Relaxed structures from a DFT study of these cases:
- MoCl5 adsorbed on a full inhibitor layer of bis(dimethylamino)dimethylsilane (bound by SiMe2(NMe2)2 → SiC4H12N* + C2H6N*; 1.3 per nm²), less one molecule per cell, on bare W(110)
- the reaction MoCl5 → MoCl4* + Cl* at a full inhibitor layer of bis(dimethylamino)dimethylsilane (bound by SiMe2(NMe2)2 → SiC4H12N* + C2H6N*; 1.3 per nm²), less one molecule per cell, on bare W(110)
- the reaction MoCl5 → MoCl4* + Cl* at a full inhibitor layer of bis(dimethylamino)dimethylsilane (bound by SiMe2(NMe2)2 → SiC4H12N* + C2H6N*; 1.3 per nm²) on bare W(110)
- MoCl5 adsorbed on a full inhibitor layer of bis(dimethylamino)dimethylsilane (bound by SiMe2(NMe2)2 → SiC4H12N* + C2H6N*; 1.3 per nm²) on bare W(110)

They can include metastable forms and reference structures, such as a clean host or a free molecule. Learned potentials proposed many of the starting structures, and made any amorphous part.

A slab (C12Cl5H36MoN4Si2W84, net moment 2 μB), relaxed in r2SCAN+rVV10 with the first 42 atoms held:
144
Lattice="12.9382 0 0 -5.9863 11.47 0 0 0 27.5" pbc="T T F"
W 3.862 0.273 6
W 11.586 0.819 6
W 6.373 1.365 6
W 1.159 1.912 6
W 8.883 2.458 6
W 3.669 3.004 6
W -1.545 3.55 6
W 6.179 4.096 6
W 0.965 4.643 6
W 8.69 5.189 6
W 3.476 5.735 6
W -1.738 6.281 6
W 5.986 6.827 6
W 0.772 7.374 6
W 8.497 7.92 6
W 3.283 8.466 6
W -1.931 9.012 6
W 5.793 9.558 6
W 0.579 10.104 6
W -4.635 10.651 6
W 3.09 11.197 6
W 0 0 8.235
W 7.724 0.546 8.235
W 2.51 1.092 8.235
W 10.235 1.639 8.235
W 5.021 2.185 8.235
W -0.193 2.731 8.235
W 7.531 3.277 8.235
W 2.317 3.823 8.235
W 10.042 4.37 8.235
W 4.828 4.916 8.235
W -0.386 5.462 8.235
W 7.338 6.008 8.235
W 2.124 6.554 8.235
W -3.09 7.101 8.235
W 4.635 7.647 8.235
W -0.579 8.193 8.235
W 7.145 8.739 8.235
W 1.931 9.285 8.235
W -3.283 9.832 8.235
W 4.441 10.378 8.235
W -0.772 10.924 8.235
W -1.542 3.55 10.45
W 3.873 0.275 10.455
W 11.574 0.797 10.473
W 6.379 1.376 10.496
W 1.152 1.932 10.462
W 8.875 2.442 10.485
W 3.667 2.995 10.478
W 6.18 4.095 10.491
W 0.968 4.645 10.474
W 8.69 5.198 10.482
W 3.468 5.718 10.478
W -1.729 6.297 10.478
W 5.988 6.836 10.455
W 0.786 7.382 10.463
W 8.487 7.911 10.472
W 3.297 8.48 10.468
W -1.931 9.005 10.475
W 5.792 9.554 10.464
W 0.576 10.108 10.479
W -4.64 10.65 10.463
W 3.076 11.19 10.485
W 2.506 1.087 12.621
W 10.245 1.632 12.59
W -0.193 2.704 12.599
W 10.093 4.383 12.591
W 4.786 4.925 12.587
W -0.363 5.457 12.591
W 2.109 6.585 12.608
W 4.647 7.637 12.593
W 7.161 8.711 12.618
W -3.305 9.856 12.6
W -0.789 10.93 12.593
W -5.977 11.462 12.604
W 5.001 2.198 12.731
W 7.48 3.31 12.688
W 7.418 6.024 12.687
W -3.042 7.097 12.727
W -0.602 8.225 12.73
W 1.916 9.282 12.65
W 7.73 0.573 12.757
W 2.294 3.839 12.795
W 4.47 10.362 12.777
N 7.619 4.687 14.404
N -1.836 7.681 14.475
H 9.77 4.293 14.64
H 7.71 1.478 14.715
H 5.695 2.494 14.827
H -1.055 5.73 14.821
H -2.8 9.577 14.813
Si 3.074 2.031 14.893
H 5.585 4.887 14.932
Si 2.591 10.399 14.876
N 4.436 10.466 15.006
H 10.61 1.114 15.143
H 0.322 2.632 15.075
N 2.2 3.652 15.057
C 8.857 4.645 15.185
H 12.102 0.203 15.407
C 7.928 0.625 15.413
C 6.57 4.962 15.404
C -1.258 6.662 15.374
H 4.572 8.373 15.356
C -2.335 8.742 15.367
C 4.847 2.236 15.504
H 0.262 4.363 15.494
H 3.811 4.946 15.519
H 6.09 9.271 15.542
C 11.022 0.206 15.599
C 0.842 3.448 15.6
H 9.091 5.607 15.647
C 5.011 9.305 15.723
H 2.208 5.637 15.752
H 6.684 5.976 15.803
H -0.329 7.024 15.825
C 2.807 4.726 15.863
H 7.007 0.455 15.97
H 5.118 1.291 15.974
H 8.765 3.9 15.98
H -1.518 9.186 15.951
H 1.317 0.677 16.12
H 8.66 1.053 16.103
H -3.089 8.343 16.055
H 6.624 4.258 16.241
H -1.951 6.384 16.178
H 2.326 8.26 16.182
C 2.368 0.926 16.257
H 4.876 3.015 16.268
H 0.902 9.299 16.27
C 1.994 9.293 16.281
H -3.051 11.464 16.265
H 10.839 0.248 16.678
H 0.881 3.178 16.66
H 4.824 9.394 16.798
H 2.832 4.448 16.924
H 2.495 1.403 17.235
H 2.333 9.703 17.239
Cl 11.037 3.122 17.317
Cl 7.136 2.627 18.254
Cl 8.991 5.335 18.598
Mo 9.317 2.978 18.84
Cl 9.609 0.593 18.878
Cl 9.809 3.163 21.011

A slab (C12Cl5H36MoN4Si2W84, net moment 2.6 μB), relaxed in r2SCAN+rVV10 with the first 42 atoms held:
144
Lattice="12.9382 0 0 -5.9863 11.47 0 0 0 27.5" pbc="T T F"
W 3.862 0.273 6
W 11.586 0.819 6
W 6.373 1.365 6
W 1.159 1.912 6
W 8.883 2.458 6
W 3.669 3.004 6
W -1.545 3.55 6
W 6.179 4.096 6
W 0.965 4.643 6
W 8.69 5.189 6
W 3.476 5.735 6
W -1.738 6.281 6
W 5.986 6.827 6
W 0.772 7.374 6
W 8.497 7.92 6
W 3.283 8.466 6
W -1.931 9.012 6
W 5.793 9.558 6
W 0.579 10.104 6
W -4.635 10.651 6
W 3.09 11.197 6
W 0 0 8.235
W 7.724 0.546 8.235
W 2.51 1.092 8.235
W 10.235 1.639 8.235
W 5.021 2.185 8.235
W -0.193 2.731 8.235
W 7.531 3.277 8.235
W 2.317 3.823 8.235
W 10.042 4.37 8.235
W 4.828 4.916 8.235
W -0.386 5.462 8.235
W 7.338 6.008 8.235
W 2.124 6.554 8.235
W -3.09 7.101 8.235
W 4.635 7.647 8.235
W -0.579 8.193 8.235
W 7.145 8.739 8.235
W 1.931 9.285 8.235
W -3.283 9.832 8.235
W 4.441 10.378 8.235
W -0.772 10.924 8.235
W 3.872 0.276 10.445
W -1.543 3.555 10.449
W 11.576 0.8 10.469
W 6.376 1.375 10.486
W 1.152 1.936 10.46
W 8.876 2.445 10.476
W 3.666 2.994 10.477
W 6.182 4.104 10.488
W 0.97 4.646 10.472
W 8.687 5.204 10.506
W 3.472 5.716 10.476
W -1.73 6.297 10.48
W 5.994 6.841 10.474
W 0.789 7.381 10.455
W 8.485 7.903 10.5
W 3.303 8.478 10.47
W -1.932 9.001 10.472
W 5.787 9.563 10.46
W 0.577 10.108 10.47
W -4.643 10.647 10.461
W 3.077 11.189 10.48
W 2.493 1.108 12.626
W 10.251 1.621 12.577
W -0.191 2.707 12.595
W 10.107 4.386 12.6
W 4.803 4.932 12.592
W -0.367 5.458 12.585
W 2.104 6.582 12.603
W 4.627 7.632 12.592
W 7.181 8.754 12.643
W 1.908 9.289 12.649
W -3.275 9.901 12.584
W -0.782 10.939 12.577
W -5.975 11.463 12.606
W 7.735 0.564 12.744
W 5.005 2.207 12.702
W 7.492 3.273 12.677
W -0.593 8.231 12.722
W 2.292 3.839 12.808
W 7.375 5.947 12.778
W -3.014 7.123 12.778
W 4.468 10.368 12.768
N 7.749 4.427 14.466
N -1.746 7.797 14.493
H 9.894 3.929 14.556
Cl 7.986 7.479 14.644
H 7.684 1.459 14.728
H -2.816 9.651 14.785
Si 2.997 2.026 14.919
H 5.604 2.34 14.924
H -1.023 5.848 14.895
Si 2.542 10.375 14.869
N 4.381 10.406 15.025
H 0.286 2.815 15.148
N 2.223 3.702 15.075
C 9.049 4.396 15.139
H 5.77 4.628 15.149
H 10.654 1.025 15.272
H 4.433 8.289 15.254
C -2.207 8.911 15.339
C 7.904 0.615 15.435
C -1.215 6.789 15.428
H 0.353 4.553 15.52
H 3.937 4.883 15.466
H 9.35 5.368 15.53
H 5.976 9.127 15.54
H 12.079 0.024 15.571
C 4.754 2.106 15.595
C 0.867 3.602 15.648
C 6.776 4.577 15.558
C 10.994 0.08 15.705
H 2.399 5.696 15.73
C 4.897 9.185 15.68
C 2.928 4.742 15.843
H -1.361 9.471 15.756
H -0.284 7.136 15.889
H 6.977 0.45 15.984
H 4.95 1.11 15.996
H 9.006 3.694 15.984
H 1.114 0.802 16.095
H 8.643 1.05 16.112
H 6.972 5.494 16.117
H -1.94 6.568 16.221
H 2.232 8.246 16.186
H -2.835 8.547 16.159
C 2.178 0.968 16.256
H 6.844 3.735 16.257
H 0.844 9.329 16.311
C 1.935 9.288 16.295
H -3.327 11.458 16.264
H 4.821 2.83 16.412
H 0.914 3.358 16.716
H 10.773 0.063 16.78
H 4.68 9.206 16.752
H 2.97 4.485 16.909
H 2.322 1.415 17.247
H 2.305 9.661 17.256
Cl 7.732 9.487 17.825
Cl 5.123 6.616 17.956
Cl 9.029 6.345 18.241
Mo 7.101 7.486 18.762
Cl 6.523 7.462 20.956

A slab (C12Cl5H36MoN4Si2W84), relaxed in r2SCAN+rVV10 with the first 42 atoms held:
144
Lattice="12.9382 0 0 -5.9863 11.47 0 0 0 27.5" pbc="T T F"
W 3.862 0.273 6
W 11.586 0.819 6
W 6.373 1.365 6
W 1.159 1.912 6
W 8.883 2.458 6
W 3.669 3.004 6
W -1.545 3.55 6
W 6.179 4.096 6
W 0.965 4.643 6
W 8.69 5.189 6
W 3.476 5.735 6
W -1.738 6.281 6
W 5.986 6.827 6
W 0.772 7.374 6
W 8.497 7.92 6
W 3.283 8.466 6
W -1.931 9.012 6
W 5.793 9.558 6
W 0.579 10.104 6
W -4.635 10.651 6
W 3.09 11.197 6
W 0 0 8.235
W 7.724 0.546 8.235
W 2.51 1.092 8.235
W 10.235 1.639 8.235
W 5.021 2.185 8.235
W -0.193 2.731 8.235
W 7.531 3.277 8.235
W 2.317 3.823 8.235
W 10.042 4.37 8.235
W 4.828 4.916 8.235
W -0.386 5.462 8.235
W 7.338 6.008 8.235
W 2.124 6.554 8.235
W -3.09 7.101 8.235
W 4.635 7.647 8.235
W -0.579 8.193 8.235
W 7.145 8.739 8.235
W 1.931 9.285 8.235
W -3.283 9.832 8.235
W 4.441 10.378 8.235
W -0.772 10.924 8.235
W -1.533 3.538 10.447
W 8.497 7.892 10.443
W 3.853 0.277 10.471
W 11.565 0.815 10.459
W 6.363 1.378 10.497
W 1.181 1.923 10.486
W 8.862 2.44 10.477
W 3.677 3.013 10.489
W 6.195 4.116 10.496
W 0.975 4.635 10.469
W 8.683 5.184 10.469
W 3.469 5.728 10.474
W -1.728 6.299 10.455
W 5.987 6.825 10.481
W 0.785 7.391 10.468
W 3.293 8.463 10.461
W -1.916 9.011 10.473
W 5.783 9.563 10.463
W 0.581 10.112 10.504
W -4.643 10.624 10.458
W 3.071 11.202 10.477
W 10.068 4.382 12.5
W 2.509 1.125 12.615
W 5 2.239 12.643
W -0.219 2.746 12.648
W -0.365 5.468 12.567
W 2.082 6.554 12.592
W 4.569 7.631 12.634
W 7.195 8.641 12.626
W -3.307 9.818 12.579
W 6.936 11.444 12.63
W 7.754 0.595 12.733
W 10.265 1.606 12.658
W 7.51 3.302 12.71
W 4.729 4.943 12.705
W -3.017 7.089 12.661
W 1.866 9.269 12.702
W 4.474 10.411 12.672
W -0.803 10.962 12.69
W 7.392 5.968 12.769
W -0.614 8.209 12.756
W 2.255 3.799 12.857
H 4.422 0.273 14.471
N 7.902 4.575 14.456
H 10.123 4.704 14.455
N -1.838 7.427 14.476
H 8.334 1.29 14.604
H -0.881 5.48 14.564
Mo 6.2 9.987 14.63
Cl -4.317 11.022 14.607
Cl 3.99 8.974 14.748
Cl 11.418 2.292 14.785
Si 0.84 10.411 14.828
Cl 7.18 7.701 15.033
N 2.117 3.689 15.142
Si 3.892 4.175 15.095
C 9.211 4.652 15.091
C -1.119 6.376 15.181
H -2.885 9.126 15.169
C -0.896 11.17 15.172
C 7.96 0.465 15.29
H 6.017 4.606 15.276
H 2.525 1.651 15.449
H 1.357 5.635 15.352
H 0.822 2.087 15.605
H 5.573 2.369 15.618
C 7.032 4.547 15.624
H -0.207 6.771 15.618
H 1.688 7.717 15.557
C -2.362 8.264 15.565
H 8.884 0.062 15.712
H 9.276 5.576 15.676
H -1.526 10.466 15.698
C 1.842 2.407 15.808
H 9.377 3.793 15.75
H 0.231 4.326 15.766
C 1.264 4.666 15.828
H 5.368 0.499 15.851
H 3.29 6.477 15.89
H -1.715 5.937 15.994
H 7.434 1.05 16.052
C 4.746 2.833 16.153
H 7.195 3.635 16.204
C 3.973 5.702 16.22
H 4.967 6.149 16.221
H -3.079 7.688 16.162
H -1.545 8.59 16.219
H 7.225 5.407 16.275
N 0.925 9.482 16.331
H 4.086 2.052 16.511
C 1.575 8.215 16.523
Cl 6.093 10.919 16.814
H 1.967 2.51 16.893
H 1.54 4.746 16.886
H 5.168 3.329 17.031
H 2.569 8.312 16.984
H 0.98 7.569 17.187
H 3.724 5.428 17.252
H 0.255 11.108 17.512
C 0.815 10.178 17.604
H 1.801 10.415 18.03
H 0.286 9.547 18.329

A slab (C6Cl5H18MoN2SiW84, net moment 0.5 μB), relaxed in r2SCAN+rVV10 with the first 42 atoms held:
117
Lattice="12.9382 0 0 -5.9863 11.47 0 0 0 25" pbc="T T F"
W 3.862 0.273 6
W 11.586 0.819 6
W 6.373 1.365 6
W 1.159 1.912 6
W 8.883 2.458 6
W 3.669 3.004 6
W -1.545 3.55 6
W 6.179 4.096 6
W 0.965 4.643 6
W 8.69 5.189 6
W 3.476 5.735 6
W -1.738 6.281 6
W 5.986 6.827 6
W 0.772 7.374 6
W 8.497 7.92 6
W 3.283 8.466 6
W -1.931 9.012 6
W 5.793 9.558 6
W 0.579 10.104 6
W -4.635 10.651 6
W 3.09 11.197 6
W 0 0 8.235
W 7.724 0.546 8.235
W 2.51 1.092 8.235
W 10.235 1.639 8.235
W 5.021 2.185 8.235
W -0.193 2.731 8.235
W 7.531 3.277 8.235
W 2.317 3.823 8.235
W 10.042 4.37 8.235
W 4.828 4.916 8.235
W -0.386 5.462 8.235
W 7.338 6.008 8.235
W 2.124 6.554 8.235
W -3.09 7.101 8.235
W 4.635 7.647 8.235
W -0.579 8.193 8.235
W 7.145 8.739 8.235
W 1.931 9.285 8.235
W -3.283 9.832 8.235
W 4.441 10.378 8.235
W -0.772 10.924 8.235
W 3.867 0.27 10.469
W 11.579 0.816 10.49
W 6.39 1.369 10.476
W 1.166 1.915 10.486
W 8.873 2.433 10.466
W 3.675 2.974 10.46
W -1.553 3.554 10.454
W 6.184 4.099 10.483
W 0.952 4.648 10.478
W 8.681 5.181 10.478
W 3.474 5.742 10.46
W -1.737 6.289 10.461
W 5.994 6.842 10.46
W 0.773 7.371 10.478
W 8.488 7.91 10.469
W 3.294 8.474 10.476
W -1.936 9.009 10.463
W 5.797 9.568 10.474
W 0.578 10.116 10.473
W -4.629 10.668 10.495
W 3.087 11.186 10.49
W 10.029 4.365 12.549
W 10.214 1.648 12.598
W 5.011 2.214 12.634
W 2.341 3.852 12.624
W 4.836 4.945 12.563
W -3.088 7.093 12.618
W 4.648 7.658 12.606
W -0.566 8.177 12.632
W 7.146 8.704 12.62
W 1.94 9.259 12.648
W -3.27 9.773 12.61
W -0.773 10.877 12.572
W 7.699 0.581 12.724
W -0.209 2.739 12.688
W 7.482 3.3 12.71
W -0.401 5.499 12.656
W 7.377 6.006 12.726
W 2.139 6.584 12.693
W 6.95 11.443 12.669
W 2.528 1.096 12.773
W 4.455 10.404 12.811
N 7.421 4.645 14.466
H 7.392 1.418 14.695
Mo 1.529 2.656 14.803
H 5.3 4.574 14.806
H 9.532 4.739 14.821
Cl 1.23 0.165 14.879
Cl 3.947 1.755 14.917
Cl -0.576 4.034 14.859
Cl 2.475 5.035 14.856
Si 2.481 10.41 14.859
H 10.217 1.317 15.124
N 4.301 10.659 15.069
C 7.617 0.564 15.393
C 6.249 4.609 15.36
C 8.582 4.687 15.372
H 4.639 8.607 15.483
H 11.758 0.605 15.632
C 10.678 0.479 15.667
H 6.046 9.656 15.709
H 6.646 0.29 15.811
C 4.964 9.584 15.843
H 6.254 3.71 15.99
H 8.606 3.795 16.01
H 6.23 5.497 16.002
H 8.554 5.579 16.009
H 2.351 8.234 16.123
H 8.221 1.041 16.168
H 0.844 9.143 16.181
C 1.931 9.233 16.23
H 10.353 0.535 16.713
H 4.722 9.674 16.908
Cl 1.537 2.712 17.207
H 2.2 9.634 17.213

A slab (C6Cl5H18MoN2SiW84, net moment 0.9 μB), relaxed in r2SCAN+rVV10 with the first 42 atoms held:
117
Lattice="12.9382 0 0 -5.9863 11.47 0 0 0 25" pbc="T T F"
W 3.862 0.273 6
W 11.586 0.819 6
W 6.373 1.365 6
W 1.159 1.912 6
W 8.883 2.458 6
W 3.669 3.004 6
W -1.545 3.55 6
W 6.179 4.096 6
W 0.965 4.643 6
W 8.69 5.189 6
W 3.476 5.735 6
W -1.738 6.281 6
W 5.986 6.827 6
W 0.772 7.374 6
W 8.497 7.92 6
W 3.283 8.466 6
W -1.931 9.012 6
W 5.793 9.558 6
W 0.579 10.104 6
W -4.635 10.651 6
W 3.09 11.197 6
W 0 0 8.235
W 7.724 0.546 8.235
W 2.51 1.092 8.235
W 10.235 1.639 8.235
W 5.021 2.185 8.235
W -0.193 2.731 8.235
W 7.531 3.277 8.235
W 2.317 3.823 8.235
W 10.042 4.37 8.235
W 4.828 4.916 8.235
W -0.386 5.462 8.235
W 7.338 6.008 8.235
W 2.124 6.554 8.235
W -3.09 7.101 8.235
W 4.635 7.647 8.235
W -0.579 8.193 8.235
W 7.145 8.739 8.235
W 1.931 9.285 8.235
W -3.283 9.832 8.235
W 4.441 10.378 8.235
W -0.772 10.924 8.235
W 3.687 2.985 10.438
W 3.86 0.27 10.473
W 11.581 0.819 10.492
W 6.396 1.365 10.468
W 1.166 1.923 10.482
W 8.884 2.44 10.475
W -1.529 3.57 10.479
W 6.189 4.102 10.472
W 0.961 4.647 10.483
W 8.684 5.183 10.469
W 3.466 5.725 10.465
W -1.743 6.286 10.453
W 5.988 6.839 10.465
W 0.766 7.362 10.478
W 8.487 7.913 10.477
W 3.287 8.47 10.483
W -1.933 9.017 10.458
W 5.789 9.558 10.468
W 0.58 10.115 10.478
W -4.641 10.655 10.472
W 3.087 11.187 10.487
W 2.5 1.026 12.642
W 10.233 1.653 12.587
W 5.013 2.201 12.607
W 10.043 4.383 12.58
W 4.831 4.943 12.556
W -3.105 7.107 12.587
W 4.663 7.662 12.595
W -0.594 8.222 12.611
W 7.145 8.727 12.642
W -3.289 9.821 12.63
W -0.773 10.909 12.606
W -5.974 11.461 12.601
W 7.471 3.32 12.69
W 2.341 3.824 12.664
W -0.426 5.5 12.736
W 7.373 6.016 12.722
W 2.135 6.534 12.75
W 1.907 9.301 12.652
W 7.707 0.587 12.752
W -0.178 2.76 12.767
W 4.447 10.384 12.792
N 7.377 4.66 14.451
H 7.629 1.618 14.599
Cl 3.346 2.289 14.59
H 9.486 4.588 14.85
H 5.232 4.721 14.754
Mo 1.248 4.553 14.913
Si 2.443 10.469 14.873
N 4.282 10.485 15.058
H 10.544 1.11 15.221
Cl -0.134 2.595 15.219
Cl -0.712 5.9 15.156
Cl 2.515 6.608 15.156
C 7.795 0.762 15.316
C 6.182 4.647 15.315
C 8.524 4.688 15.376
H 4.365 8.384 15.36
H 11.957 0.127 15.622
H 5.89 9.247 15.626
C 10.869 0.186 15.706
H 6.837 0.636 15.822
C 4.807 9.295 15.762
H 6.112 3.717 15.892
H 8.569 5.632 15.931
H 8.524 1.184 16.012
H 6.197 5.5 16.002
H 8.46 3.856 16.089
H 0.667 9.603 16.332
C 1.757 9.62 16.415
H 2.096 8.6 16.564
H 10.601 0.229 16.77
H 4.575 9.351 16.832
Cl 2.005 4.141 17.133
H 2.024 10.216 17.294

A slab (C6Cl5H18MoN2SiW84, net moment 0.6 μB), relaxed in r2SCAN+rVV10 with the first 42 atoms held:
117
Lattice="12.9382 0 0 -5.9863 11.47 0 0 0 25" pbc="T T F"
W 3.862 0.273 6
W 11.586 0.819 6
W 6.373 1.365 6
W 1.159 1.912 6
W 8.883 2.458 6
W 3.669 3.004 6
W -1.545 3.55 6
W 6.179 4.096 6
W 0.965 4.643 6
W 8.69 5.189 6
W 3.476 5.735 6
W -1.738 6.281 6
W 5.986 6.827 6
W 0.772 7.374 6
W 8.497 7.92 6
W 3.283 8.466 6
W -1.931 9.012 6
W 5.793 9.558 6
W 0.579 10.104 6
W -4.635 10.651 6
W 3.09 11.197 6
W 0 0 8.235
W 7.724 0.546 8.235
W 2.51 1.092 8.235
W 10.235 1.639 8.235
W 5.021 2.185 8.235
W -0.193 2.731 8.235
W 7.531 3.277 8.235
W 2.317 3.823 8.235
W 10.042 4.37 8.235
W 4.828 4.916 8.235
W -0.386 5.462 8.235
W 7.338 6.008 8.235
W 2.124 6.554 8.235
W -3.09 7.101 8.235
W 4.635 7.647 8.235
W -0.579 8.193 8.235
W 7.145 8.739 8.235
W 1.931 9.285 8.235
W -3.283 9.832 8.235
W 4.441 10.378 8.235
W -0.772 10.924 8.235
W -4.656 10.651 10.45
W 3.861 0.264 10.479
W 11.584 0.817 10.488
W 6.377 1.37 10.486
W 1.161 1.919 10.481
W 8.89 2.449 10.46
W 3.668 3.004 10.464
W -1.544 3.563 10.452
W 6.186 4.093 10.489
W 0.96 4.646 10.475
W 8.682 5.182 10.474
W 3.472 5.736 10.468
W -1.725 6.299 10.467
W 5.983 6.829 10.468
W 0.78 7.387 10.47
W 8.484 7.909 10.475
W 3.293 8.481 10.487
W -1.919 9.024 10.487
W 5.782 9.557 10.463
W 0.578 10.092 10.48
W 3.082 11.197 10.476
W 7.784 0.579 12.638
W 2.495 1.143 12.62
W 10.243 1.649 12.601
W 2.332 3.867 12.623
W 10.074 4.365 12.591
W 4.792 4.898 12.613
W -0.362 5.467 12.609
W 2.121 6.579 12.613
W -3.117 7.029 12.601
W 4.649 7.614 12.623
W 7.143 8.686 12.611
W 6.93 11.432 12.614
W 5.013 2.191 12.675
W -0.191 2.77 12.667
W 7.518 3.282 12.707
W 7.346 5.944 12.733
W 1.924 9.311 12.659
W -3.305 9.842 12.665
W -0.769 10.93 12.72
W -0.572 8.227 12.769
W 4.501 10.387 12.769
Cl 0.8 1.375 14.534
N 7.434 4.621 14.483
Cl -4.121 8.356 14.677
H 9.56 4.715 14.825
Mo -2.108 10.036 14.835
Cl 5.173 0.708 14.933
H 5.318 4.509 14.851
Si 2.693 10.572 14.903
H 4.095 8.071 14.995
N 4.487 10.167 15.033
Cl -0.889 8 15.237
H 5.792 8.539 15.337
H 9.307 1.529 15.423
C 6.276 4.561 15.393
C 8.606 4.687 15.376
H 11.23 0.616 15.52
C 4.744 8.797 15.512
H 7.571 1.295 15.565
C 8.539 0.819 15.727
H 6.37 10.746 15.774
C 5.325 11.057 15.858
H 6.313 3.66 16.019
H 8.627 3.815 16.039
H 6.251 5.445 16.041
H 8.587 5.596 15.99
H 1.81 8.421 15.963
C 1.878 9.48 16.209
H 0.867 9.849 16.388
H 4.532 8.71 16.584
Cl -3.34 10.983 16.604
H 8.633 0.637 16.805
H 5.027 10.993 16.911
H 2.446 9.595 17.138
